Relaxed point defects in ScAlN2 (Pna21)

Each is one defect in a periodic cell, named by the atoms that it adds and removes. Nearby atoms may have rearranged, and its site needn't be the most stable one. Unless it was free, the lattice is the bulk crystal's, which may come from another functional.

Al in place of one N atom (Al17N31Sc16, charge +4), loosely relaxed in r2SCAN:
64
Lattice="0 0 9.9673 -5.7579 -6.7583 4.9837 5.7579 -6.7583 4.9837" pbc="T T T"
Sc -0.421 -0.909 2.305
N -0.325 -4.037 4.426
N 2.478 -6.064 4.505
N -3.127 -5.943 4.494
N -0.512 -0.785 4.527
Sc 3.32 -4.208 4.814
Sc 0.47 -5.899 4.917
Sc -2.313 -4.106 4.977
Al 0.437 -2.445 5.051
N -2.644 -7.395 6.928
N 3.329 -7.432 6.942
N 0.348 -2.577 6.925
N 3.637 -4.298 7.007
N 0.573 -5.738 7.057
N 0.353 -9.347 7.206
N -2.334 -4.217 7.166
Sc 2.474 -9.271 7.342
Sc -0.628 -7.443 7.365
Al 2.397 -5.876 7.355
Al -0.422 -4.175 7.524
Sc -3.433 -9.178 7.605
Al -3.388 -5.791 7.571
Sc -0.586 -0.876 7.554
N 2.812 -5.831 9.253
Al 0.512 -9.126 9.354
N -3.214 -5.983 9.43
N -0.26 -4.15 9.4
N 2.361 -9.063 9.497
N -0.546 -7.616 9.535
N -0.301 -10.799 9.614
N -3.437 -9.106 9.704
N -0.569 -0.988 9.676
Sc 0.617 -12.735 9.8
Sc 0.66 -5.904 9.901
Sc -2.27 -4.22 9.916
Al -2.386 -7.54 10.047
Al 3.387 -7.536 9.973
Al 0.49 -2.556 10.005
Sc -5.067 -5.964 10.264
Sc 3.295 -4.053 10.294
Al -0.239 -10.611 11.523
N 3.195 -7.474 11.874
N -2.449 -7.445 11.935
N 0.434 -2.705 11.88
N 0.426 -12.358 12.113
N 0.581 -5.842 12.097
N -2.257 -4.317 12.066
Sc -3.377 -9.268 12.396
Sc -0.501 -7.623 12.439
N 3.422 -4.286 12.396
Sc 2.302 -9.26 12.484
Al -0.404 -4.241 12.511
Al -3.197 -5.862 12.603
Al 2.413 -5.939 12.606
Al -1.137 -12.006 13.345
N -3.438 -9.124 14.536
N -0.574 -7.78 14.647
N 2.256 -9.201 14.668
N -0.453 -11.003 14.781
Al -2.451 -7.585 15.016
Al 3.307 -7.619 15.042
Al 0.399 -9.335 15.151
N 0.603 -12.586 17.373
Al -0.437 -11.007 17.588

Al in place of one N atom (Al17N31Sc16, charge +6), loosely relaxed in r2SCAN:
64
Lattice="0 0 9.9673 -5.7579 -6.7583 4.9837 5.7579 -6.7583 4.9837" pbc="T T T"
Sc -0.421 -0.897 2.222
N -0.3 -4.005 4.427
N 2.437 -6.053 4.501
N -3.033 -5.933 4.476
N -0.561 -0.663 4.486
Sc -5.036 -6.035 4.695
Sc 3.209 -4.178 4.723
Sc 0.438 -5.909 4.92
Sc -2.278 -4.096 4.992
Al 0.425 -2.391 5.022
N -2.573 -7.371 6.9
N 0.338 -2.534 6.899
N 3.315 -7.419 6.951
N 0.555 -5.744 7.072
N 3.593 -4.349 7.075
N 0.345 -9.343 7.23
N -2.303 -4.193 7.179
Sc 2.48 -9.262 7.358
Sc -0.615 -7.431 7.448
Al 2.372 -5.88 7.385
Al -0.397 -4.151 7.514
Sc -3.431 -9.119 7.565
Al -3.323 -5.788 7.57
Sc -0.607 -0.863 7.554
Al 4.602 -5.446 8.565
Al 0.5 -9.189 9.29
N 2.77 -5.837 9.309
N -3.146 -5.971 9.417
N -0.229 -4.125 9.383
N -0.333 -10.838 9.628
N 2.324 -9.088 9.559
N -3.462 -9.057 9.668
N -0.513 -7.686 9.674
N -0.578 -0.965 9.685
Sc 0.661 -5.874 9.91
Sc -2.227 -4.201 9.921
Al -2.385 -7.543 10.048
Al 3.341 -7.545 10.005
Al 0.492 -2.534 9.993
Sc -4.976 -5.968 10.297
Sc 3.273 -4.016 10.283
Al -0.487 -11.088 11.41
N 3.167 -7.495 11.904
N -2.488 -7.422 11.924
N 0.443 -2.676 11.866
N 0.567 -5.794 12.087
N -2.237 -4.279 12.062
N 0.505 -12.378 12.152
Sc -3.401 -9.248 12.406
Sc -0.548 -7.495 12.367
N 3.394 -4.271 12.397
Sc 2.371 -9.281 12.528
Al -0.391 -4.195 12.519
Al 2.389 -5.938 12.601
Al -3.151 -5.817 12.596
N -3.441 -9.083 14.531
N -0.541 -7.831 14.528
N 2.259 -9.206 14.671
N -0.439 -11.034 14.855
Al -2.387 -7.587 14.99
Al 3.284 -7.596 15.042
Al 0.406 -9.34 15.169
N 0.631 -12.578 17.404
Al -0.461 -11.02 17.517

Al in place of one N atom (Al17N31Sc16, charge -2), loosely relaxed in r2SCAN:
64
Lattice="0 0 9.9673 -5.7579 -6.7583 4.9837 5.7579 -6.7583 4.9837" pbc="T T T"
Sc -0.795 -1.181 2.73
N 2.544 -5.985 4.467
N -0.364 -4.115 4.473
N -0.66 -1.042 4.868
Sc 0.553 -5.903 5.002
Sc 3.419 -4.182 5.003
Sc -2.372 -4.276 5.069
Al 0.487 -2.561 5.094
N 3.071 -7.556 6.895
N 0.473 -2.652 6.939
N -2.272 -7.407 6.971
Al -5.139 -6.043 7.03
N 0.615 -5.784 7.123
N -2.092 -4.221 7.226
N 3.285 -4.237 7.195
Sc -0.613 -0.902 7.224
Sc -3.466 -9.104 7.408
Sc 2.293 -9.376 7.494
Sc -0.368 -7.613 7.5
Al 2.458 -5.915 7.554
Al -0.271 -4.194 7.597
Al -2.923 -5.834 7.717
N -0.402 -10.854 9.319
N 2.525 -6.079 9.43
N -0.687 -1.087 9.367
Sc 0.489 -12.759 9.474
N -0.178 -4.108 9.461
N -3.44 -9.126 9.553
N -0.522 -7.735 9.631
N -3.022 -5.93 9.591
N 2.264 -9.256 9.664
Sc -2.205 -4.09 9.94
Sc 0.548 -5.942 10
Sc 3.305 -4.206 9.998
Al 0.391 -9.348 10.062
Al 3.209 -7.661 10.12
Al -2.378 -7.618 10.05
Al 0.425 -2.435 10.076
N 0.219 -9.381 11.934
N -2.488 -7.487 11.901
N 0.31 -2.724 11.927
N 3.056 -7.524 11.961
N 0.563 -5.799 12.136
N -2.278 -4.306 12.063
N 3.369 -4.301 12.092
Al -3.27 -5.883 12.399
Sc 2.248 -9.391 12.457
Sc -0.529 -7.566 12.478
Al -0.643 -10.883 12.643
Sc -3.405 -9.194 12.578
Al 2.411 -5.881 12.565
Al -0.443 -4.27 12.564
N -3.159 -6.016 14.276
N -0.471 -10.808 14.526
N 2.247 -9.191 14.558
N -0.536 -7.68 14.603
Sc 0.579 -12.655 14.731
N -3.443 -9.068 14.734
Al 0.417 -9.263 15.032
Al 3.301 -7.625 14.977
Al -2.392 -7.517 15.069
N 0.354 -9.441 16.883
N 0.549 -12.593 17.091
Al -0.511 -10.985 17.413

Al in place of one N atom (Al17N31Sc16, charge -4), loosely relaxed in r2SCAN:
64
Lattice="0 0 9.9673 -5.7579 -6.7583 4.9837 5.7579 -6.7583 4.9837" pbc="T T T"
Sc -0.725 -1.041 2.655
N 2.553 -5.978 4.461
N -0.351 -4.103 4.479
N -0.656 -1.024 4.832
Sc 0.562 -5.882 5.006
Sc 3.417 -4.172 5.009
Sc -2.405 -4.296 5.102
Al 0.48 -2.534 5.075
N 3.111 -7.511 6.886
N 0.491 -2.627 6.924
N -2.259 -7.396 6.976
N 0.641 -5.771 7.119
N 3.277 -4.225 7.22
Sc -0.609 -0.869 7.201
N -2.025 -4.234 7.278
Sc -3.44 -9.096 7.408
Sc 2.343 -9.36 7.485
Sc -0.349 -7.596 7.509
Al 2.465 -5.905 7.568
Al -0.225 -4.176 7.602
Al -2.878 -5.82 7.764
N -0.428 -10.843 9.306
Sc 0.506 -12.75 9.442
N 2.522 -6.091 9.434
N -0.688 -1.096 9.381
N -3.433 -9.106 9.55
N -0.105 -4.09 9.46
N -0.511 -7.739 9.625
N -2.951 -5.938 9.624
N 2.248 -9.25 9.663
Sc -2.181 -4.062 9.887
Sc 0.552 -5.94 10.019
Sc 3.281 -4.202 10.005
Al 0.392 -9.359 10.067
Al 3.223 -7.679 10.107
Al -2.352 -7.625 10.063
Al 0.442 -2.418 10.091
N 0.165 -9.35 11.931
N -2.476 -7.487 11.902
N 0.327 -2.683 11.943
Al 0.714 -12.608 11.967
N 3.059 -7.53 11.952
N -2.246 -4.295 12.049
N 0.574 -5.771 12.146
N 3.374 -4.302 12.094
Sc 2.211 -9.463 12.435
Al -3.249 -5.857 12.369
Sc -0.526 -7.54 12.502
Sc -3.402 -9.171 12.592
Al 2.423 -5.89 12.564
Al -0.438 -4.233 12.577
Al -0.662 -10.842 12.692
N -3.123 -6.031 14.236
N -0.507 -10.763 14.569
N 2.23 -9.15 14.559
N -0.531 -7.66 14.621
Sc 0.617 -12.614 14.71
N -3.434 -9.042 14.749
Al 3.298 -7.622 14.97
Al 0.425 -9.239 15.053
Al -2.378 -7.501 15.078
N 0.373 -9.416 16.901
N 0.584 -12.542 17.074
Al -0.497 -10.969 17.4

Al in place of one N atom (Al17N31Sc16, charge +3, atomic moments summing to 0.6 μB), loosely relaxed in r2SCAN:
64
Lattice="0 0 9.9673 -5.7579 -6.7583 4.9837 5.7579 -6.7583 4.9837" pbc="T T T"
Sc -0.423 -0.906 2.314
N -0.333 -4.035 4.427
N 2.487 -6.069 4.498
N -3.139 -5.929 4.501
N -0.506 -0.796 4.531
Sc 3.326 -4.216 4.813
Sc 0.467 -5.906 4.898
Sc -2.322 -4.094 4.997
Al 0.439 -2.45 5.058
N -2.669 -7.4 6.934
N 3.33 -7.433 6.948
N 0.352 -2.583 6.928
N 0.572 -5.744 7.048
N 3.628 -4.33 7
N 0.345 -9.356 7.194
N -2.33 -4.237 7.176
Sc 2.457 -9.273 7.326
Sc -0.636 -7.456 7.343
Al 2.393 -5.878 7.356
Al -0.42 -4.18 7.526
Sc -3.438 -9.181 7.614
Al -3.397 -5.79 7.577
Sc -0.579 -0.881 7.555
N 2.821 -5.831 9.25
Al 0.502 -9.123 9.364
N -3.22 -5.989 9.434
N -0.252 -4.152 9.401
N 2.355 -9.052 9.491
N -0.549 -7.601 9.519
N -0.309 -10.809 9.584
N -3.438 -9.11 9.708
N -0.562 -0.991 9.68
Sc 0.606 -12.727 9.803
Sc 0.662 -5.908 9.901
Sc -2.265 -4.221 9.91
Al 3.392 -7.533 9.97
Al 0.495 -2.559 10.004
Al -2.383 -7.544 10.063
Sc -5.071 -5.959 10.261
Sc 3.304 -4.053 10.291
Al -0.261 -10.591 11.496
N 3.218 -7.458 11.864
N -2.466 -7.444 11.944
N 0.429 -2.706 11.879
N 0.417 -12.35 12.105
N 0.588 -5.833 12.099
N -2.257 -4.314 12.066
Sc -3.355 -9.27 12.382
Sc -0.462 -7.669 12.444
N 3.422 -4.284 12.389
Sc 2.293 -9.224 12.509
Al -0.407 -4.246 12.512
Al -3.188 -5.862 12.608
Al 2.413 -5.944 12.597
Al -1.133 -12.001 13.338
N -3.438 -9.12 14.535
N 2.289 -9.206 14.729
N -0.596 -7.756 14.711
N -0.447 -10.992 14.758
Al -2.465 -7.574 15.024
Al 0.41 -9.315 15.113
Al 3.319 -7.617 15.052
N 0.611 -12.586 17.364
Al -0.437 -11.013 17.578

Al in place of one N atom (Al17N31Sc16, charge +1, atomic moments summing to 0.5 μB), loosely relaxed in r2SCAN:
64
Lattice="0 0 9.9673 -5.7579 -6.7583 4.9837 5.7579 -6.7583 4.9837" pbc="T T T"
N 0.319 -2.554 2.016
Sc -0.511 -0.649 2.437
N 2.526 -6.033 4.509
N -0.392 -4.099 4.452
N -0.579 -0.905 4.689
Sc 0.507 -5.912 4.952
Sc 3.457 -4.268 5.045
Al 0.434 -2.53 5.019
Sc -2.369 -4.282 5.08
N 0.344 -2.655 6.887
N -2.49 -7.462 6.955
N 3.26 -7.47 6.954
N 0.401 -9.436 7.057
N 0.553 -5.851 7.105
N 3.161 -4.241 7.234
N -2.145 -4.268 7.29
Sc -0.66 -0.941 7.279
Sc -3.427 -9.252 7.521
Sc 2.432 -9.319 7.467
Sc -0.493 -7.615 7.482
Al 2.378 -5.923 7.582
Al -3.124 -5.849 7.584
Al -0.304 -4.239 7.596
N -0.211 -11.024 9.505
N 2.49 -6.057 9.455
N -3.217 -6.031 9.455
N -0.208 -4.158 9.478
N -0.65 -1.099 9.469
N -3.437 -9.205 9.62
N 2.326 -9.228 9.626
N -0.555 -7.783 9.621
Al 0.468 -9.311 9.94
Sc -2.259 -4.19 9.868
Al -2.422 -7.655 10.024
Al 3.278 -7.632 10.028
Sc 0.527 -5.983 10.036
Sc 3.207 -4.226 10.145
Al 0.418 -2.523 10.096
Al 0.573 -11.563 11.352
N 0.258 -9.673 11.908
N -2.421 -7.514 11.873
N 3.088 -7.533 11.914
N -2.25 -4.308 11.983
N 0.557 -5.809 12.18
N 3.44 -4.339 12.251
Al -3.138 -5.893 12.392
Sc 2.312 -9.366 12.484
Sc -3.499 -9.194 12.502
Sc -0.486 -7.672 12.454
Al -0.441 -4.197 12.547
Al 2.415 -5.927 12.615
Al -0.907 -10.836 12.904
N -3.02 -6.074 14.248
Sc -5.061 -6.248 14.35
N 2.26 -9.21 14.619
N -0.53 -7.768 14.607
N -0.546 -10.82 14.687
N -3.483 -9.111 14.677
Sc 0.527 -12.636 14.95
Al -2.372 -7.62 15.041
Al 3.308 -7.638 15.025
Al 0.433 -9.29 15.143
N 0.613 -12.63 17.142
Al -0.422 -11.024 17.537

Al in place of one N atom (Al17N31Sc16, charge +5, atomic moments summing to 0.4 μB), loosely relaxed in r2SCAN:
64
Lattice="0 0 9.9673 -5.7579 -6.7583 4.9837 5.7579 -6.7583 4.9837" pbc="T T T"
Sc -0.414 -0.919 2.217
N -0.32 -4.009 4.425
N 2.461 -6.056 4.499
N -3.083 -5.936 4.492
N -0.545 -0.682 4.467
Sc -5.094 -5.989 4.774
Sc 3.276 -4.199 4.786
Sc 0.455 -5.895 4.909
Sc -2.3 -4.098 4.989
Al 0.424 -2.402 5.025
N -2.614 -7.392 6.919
N 0.328 -2.54 6.902
N 3.321 -7.414 6.952
N 3.626 -4.33 7.049
N 0.562 -5.729 7.053
N 0.354 -9.349 7.221
N -2.329 -4.204 7.174
Sc 2.484 -9.263 7.352
Sc -0.62 -7.432 7.391
Al 2.381 -5.865 7.372
Al -0.417 -4.157 7.512
Sc -3.423 -9.165 7.59
Al -3.364 -5.795 7.569
Sc -0.597 -0.862 7.579
Al 0.505 -9.149 9.308
N 2.779 -5.834 9.288
N -3.184 -5.977 9.422
N -0.25 -4.138 9.384
N 2.341 -9.073 9.529
N -0.315 -10.802 9.642
N -0.53 -7.643 9.589
N -3.449 -9.087 9.695
N -0.569 -0.979 9.704
Sc 0.655 -5.888 9.912
Sc -2.253 -4.211 9.914
Al -2.383 -7.54 10.043
Al 3.361 -7.536 9.987
Al 0.5 -2.556 9.995
Sc -5.015 -5.96 10.297
Sc 3.304 -4.031 10.267
Al -0.355 -10.826 11.505
N 3.187 -7.489 11.889
N -2.46 -7.437 11.931
N 0.451 -2.711 11.868
N 0.462 -12.383 12.109
N 0.567 -5.834 12.106
N -2.251 -4.301 12.062
Sc -3.398 -9.258 12.39
Sc -0.521 -7.58 12.419
N 3.416 -4.286 12.387
Sc 2.319 -9.269 12.498
Al -0.401 -4.225 12.515
Al 2.405 -5.938 12.599
Al -3.174 -5.844 12.608
Al -1.136 -12.178 13.451
N -3.437 -9.106 14.52
N -0.559 -7.803 14.61
N 2.258 -9.197 14.664
N -0.428 -11.026 14.794
Al -2.426 -7.587 15.007
Al 3.291 -7.603 15.048
Al 0.407 -9.34 15.164
N 0.615 -12.58 17.404
Al -0.45 -11.013 17.564

Al in place of one N atom (Al17N31Sc16, charge -1, atomic moments summing to 0.5 μB), loosely relaxed in r2SCAN:
64
Lattice="0 0 9.9673 -5.7579 -6.7583 4.9837 5.7579 -6.7583 4.9837" pbc="T T T"
Sc -0.811 -1.243 2.738
N 2.547 -5.989 4.47
N -0.344 -4.1 4.46
N -0.635 -1.009 4.86
Sc 0.554 -5.905 4.998
Sc -2.345 -4.25 5.039
Sc 3.409 -4.179 4.996
Al 0.503 -2.553 5.098
N 3.081 -7.56 6.902
N 0.453 -2.65 6.943
N -2.288 -7.423 6.966
N 0.611 -5.786 7.118
N -2.114 -4.235 7.192
N 3.287 -4.232 7.182
Sc -0.618 -0.914 7.251
Sc -3.453 -9.131 7.408
Sc 2.271 -9.375 7.486
Sc -0.377 -7.615 7.493
Al 2.456 -5.913 7.548
Al -0.29 -4.203 7.585
Al -2.919 -5.844 7.707
N -0.393 -10.852 9.342
N 2.53 -6.068 9.426
N -0.209 -4.113 9.449
N -0.664 -1.055 9.409
Sc 0.479 -12.745 9.474
N -3.437 -9.122 9.554
N -0.528 -7.725 9.628
N -3.047 -5.938 9.577
N 2.276 -9.239 9.653
Sc 0.549 -5.936 9.994
Sc 3.314 -4.21 9.999
Sc -2.221 -4.101 9.961
Al 0.4 -9.326 10.056
Al -2.381 -7.615 10.055
Al 3.214 -7.643 10.119
Al 0.43 -2.457 10.06
N 0.243 -9.377 11.925
N -2.493 -7.481 11.912
N 0.32 -2.73 11.908
Al 0.586 -12.817 12.033
N 3.078 -7.525 11.965
N 0.572 -5.805 12.131
N -2.277 -4.306 12.09
N 3.373 -4.303 12.101
Al -3.263 -5.882 12.429
Sc 2.26 -9.381 12.459
Sc -0.524 -7.566 12.467
Al -0.648 -10.853 12.622
Sc -3.414 -9.195 12.572
Al 2.416 -5.885 12.568
Al -0.429 -4.278 12.554
N -3.186 -6.01 14.322
N -0.457 -10.825 14.502
N 2.256 -9.194 14.563
N -0.538 -7.683 14.592
N -3.44 -9.08 14.726
Sc 0.571 -12.663 14.769
Al 0.417 -9.266 15.022
Al 3.298 -7.624 14.986
Al -2.388 -7.529 15.064
N 0.338 -9.443 16.874
N 0.554 -12.581 17.113
Al -0.518 -10.973 17.429

Al in place of one N atom (Al17N31Sc16, charge -3, atomic moments summing to 0.6 μB), loosely relaxed in r2SCAN:
64
Lattice="0 0 9.9673 -5.7579 -6.7583 4.9837 5.7579 -6.7583 4.9837" pbc="T T T"
N 0.321 -2.681 1.98
Sc -0.718 -1.046 2.676
N 2.554 -5.973 4.464
N -0.369 -4.102 4.484
N -0.652 -1.024 4.841
Sc 0.56 -5.879 5.002
Sc 3.426 -4.172 5.009
Sc -2.405 -4.301 5.11
Al 0.486 -2.542 5.076
N 3.109 -7.521 6.892
N 0.489 -2.63 6.926
N -2.257 -7.392 6.976
N 0.633 -5.77 7.121
N 3.282 -4.223 7.214
Sc -0.611 -0.882 7.203
N -2.044 -4.221 7.286
Sc -3.443 -9.093 7.408
Sc 2.336 -9.357 7.495
Sc -0.347 -7.601 7.503
Al 2.464 -5.903 7.56
Al -0.233 -4.174 7.606
Al -2.89 -5.823 7.757
N -0.416 -10.841 9.303
N 2.526 -6.083 9.43
N -0.681 -1.084 9.374
Sc 0.503 -12.746 9.451
N -3.429 -9.115 9.546
N -0.121 -4.09 9.469
N -0.508 -7.728 9.625
N -2.972 -5.928 9.623
N 2.262 -9.255 9.668
Sc -2.18 -4.06 9.906
Sc 0.557 -5.935 10.021
Sc 3.289 -4.201 10.003
Al 0.396 -9.352 10.064
Al 3.221 -7.669 10.109
Al -2.356 -7.623 10.056
Al 0.443 -2.413 10.091
N 0.185 -9.356 11.933
N -2.475 -7.488 11.899
Al 0.691 -12.656 11.956
N 3.057 -7.524 11.955
N -2.255 -4.289 12.048
N 0.571 -5.771 12.149
N 3.372 -4.292 12.092
Sc 2.229 -9.429 12.443
Al -3.248 -5.862 12.365
Sc -0.524 -7.542 12.493
Sc -3.402 -9.173 12.59
Al 2.421 -5.879 12.564
Al -0.441 -4.235 12.576
Al -0.652 -10.854 12.675
N -3.133 -6.026 14.237
N -0.493 -10.775 14.557
N 2.244 -9.158 14.555
N -0.526 -7.661 14.616
Sc 0.605 -12.625 14.713
N -3.429 -9.048 14.748
Al 0.429 -9.243 15.043
Al 3.305 -7.614 14.971
Al -2.378 -7.501 15.074
N 0.381 -9.418 16.894
N 0.574 -12.557 17.082
Al -0.498 -10.963 17.395

One N vacancy (Al40N79Sc40, charge +3), relaxed in r2SCAN:
159
Lattice="5.7579 6.7583 -9.9673 5.7579 -6.7583 -9.9673 -11.5159 6.7583 -4.9837" pbc="T T T"
Sc -0.575 5.869 -22.491
Sc 2.332 4.199 -22.421
N 5.397 2.645 -20.437
N -0.549 5.848 -20.367
N 2.3 4.346 -20.288
Sc 3.399 2.537 -19.927
Al 0.439 4.252 -19.862
Al -2.428 5.922 -19.861
Sc -2.364 9.28 -19.877
Sc 0.534 7.581 -19.81
N 8.992 -0.74 -17.961
N 0.339 4.141 -17.985
N 6.06 4.135 -17.954
N -2.497 6.04 -17.982
N 3.211 6.04 -17.963
N 0.567 0.952 -17.78
N 6.331 0.959 -17.774
N -2.286 2.444 -17.796
N 3.439 2.421 -17.775
N -2.293 9.179 -17.763
N 0.576 7.709 -17.727
Sc -3.398 4.242 -17.47
Al -0.417 2.538 -17.37
Al 5.303 2.522 -17.351
Sc 2.335 4.215 -17.436
Sc -0.536 5.91 -17.362
Sc -3.406 10.97 -17.426
Al 8.178 0.842 -17.343
Al 2.436 0.852 -17.348
Al -3.306 7.605 -17.344
N -3.173 0.743 -15.494
N 2.525 0.732 -15.467
N 8.292 0.749 -15.472
Sc -5.198 0.831 -15.463
N 5.404 2.636 -15.471
N -0.331 2.658 -15.488
N -3.212 7.495 -15.467
N 2.534 7.491 -15.434
N -0.346 9.399 -15.446
N 8.072 -2.405 -15.287
N 5.175 -0.953 -15.281
N 2.301 4.336 -15.29
N -3.448 4.351 -15.305
N -3.458 11.101 -15.274
N -0.574 5.801 -15.242
Sc 0.533 0.843 -14.957
Sc -2.324 2.573 -14.998
Sc -5.214 7.607 -14.97
Al 6.2 -2.507 -14.864
Al 3.309 -0.85 -14.85
Sc 6.286 0.835 -14.945
Sc 3.407 2.536 -14.947
Al 6.2 4.205 -14.859
Al -5.308 4.26 -14.901
Sc 0.534 7.598 -14.911
Sc -2.342 9.298 -14.935
Al -5.322 10.988 -14.875
Al 0.445 4.233 -14.843
Al -2.445 5.911 -14.843
Al 3.289 5.893 -14.839
N 0.36 -2.673 -12.97
N 6.114 -2.624 -12.98
N -2.53 -0.738 -13
N 3.213 -0.737 -12.968
N -5.394 4.148 -13.015
N 0.354 4.118 -12.966
N 6.119 4.079 -12.979
N -2.543 6.023 -12.965
N 3.193 6.004 -12.958
N -5.444 10.884 -12.984
N 0.564 0.95 -12.788
N 6.344 0.949 -12.785
N 3.452 2.414 -12.786
N -2.259 2.46 -12.826
N -5.177 7.741 -12.809
N 0.569 7.711 -12.766
N -2.31 9.187 -12.782
Sc 5.179 5.84 -12.555
Sc -0.477 -0.883 -12.473
Sc 5.213 -0.824 -12.46
Sc -6.291 5.984 -12.489
Al 5.302 -4.178 -12.4
Sc 2.348 -2.543 -12.45
Al 2.438 0.852 -12.358
Al -0.387 2.54 -12.352
Al 5.317 2.504 -12.365
Sc -3.395 4.231 -12.446
Sc 2.334 4.194 -12.432
Sc -0.538 5.919 -12.442
Al -3.318 7.617 -12.359
Al 2.432 7.605 -12.355
Al -6.203 9.279 -12.367
Al -2.863 0.857 -12.266
Al -6.427 2.898 -12.278
Al -0.441 9.274 -12.346
N 5.425 -4.1 -10.488
N -3.261 0.744 -10.508
N 2.517 0.733 -10.475
N -6.074 2.596 -10.531
N -0.363 2.641 -10.472
N 5.407 2.652 -10.487
N -3.237 7.488 -10.481
N 2.53 7.491 -10.475
N -6.093 9.415 -10.492
N 2.289 -2.428 -10.285
N -0.595 -0.949 -10.328
N 5.175 -0.944 -10.296
N -3.44 4.325 -10.307
N 2.3 4.327 -10.276
N -6.321 5.769 -10.339
N -0.581 5.797 -10.287
N 5.195 5.828 -10.273
Sc 3.411 -4.222 -10.006
Sc 3.412 2.529 -9.953
Sc -5.229 7.593 -9.962
Sc 0.524 7.596 -9.962
Sc -8.091 9.313 -9.99
Al 0.412 -2.521 -9.873
Al -2.446 -0.876 -9.863
Al 3.304 -0.854 -9.874
Sc 0.528 0.831 -9.943
Sc -2.335 2.573 -9.889
Al -5.291 4.233 -9.869
Al 0.428 4.233 -9.857
Al -8.184 5.878 -9.892
Al -2.445 5.909 -9.866
Al 3.301 5.901 -9.887
N 3.217 -0.744 -7.984
N -5.407 4.084 -8.008
N 0.333 4.107 -7.974
N -8.259 6.002 -8.007
N -2.548 6.016 -7.988
N 3.434 -4.346 -7.837
N 0.566 0.942 -7.774
N -2.304 2.421 -7.767
N 3.445 2.413 -7.786
Sc 2.287 -2.527 -7.493
Sc 2.328 4.205 -7.476
Sc -6.267 5.902 -7.464
Sc -0.55 5.923 -7.47
Sc -0.56 -0.83 -7.42
Al 2.435 0.846 -7.365
Sc -3.415 4.222 -7.433
Al -8.972 7.614 -7.438
Al -3.309 0.853 -7.333
Al -6.192 2.526 -7.342
Al -0.429 2.518 -7.347
N 2.541 0.724 -5.475
N -0.329 2.636 -5.461
N 2.31 -2.448 -5.33
N -3.451 4.33 -5.298
N -6.322 5.785 -5.308
N -0.574 -0.954 -5.235
Sc 0.554 0.839 -4.954
Sc -2.34 2.54 -4.967
Al -5.312 4.22 -4.879
Al -8.186 5.896 -4.919
N -2.303 2.415 -2.804
N 0.588 0.939 -2.713
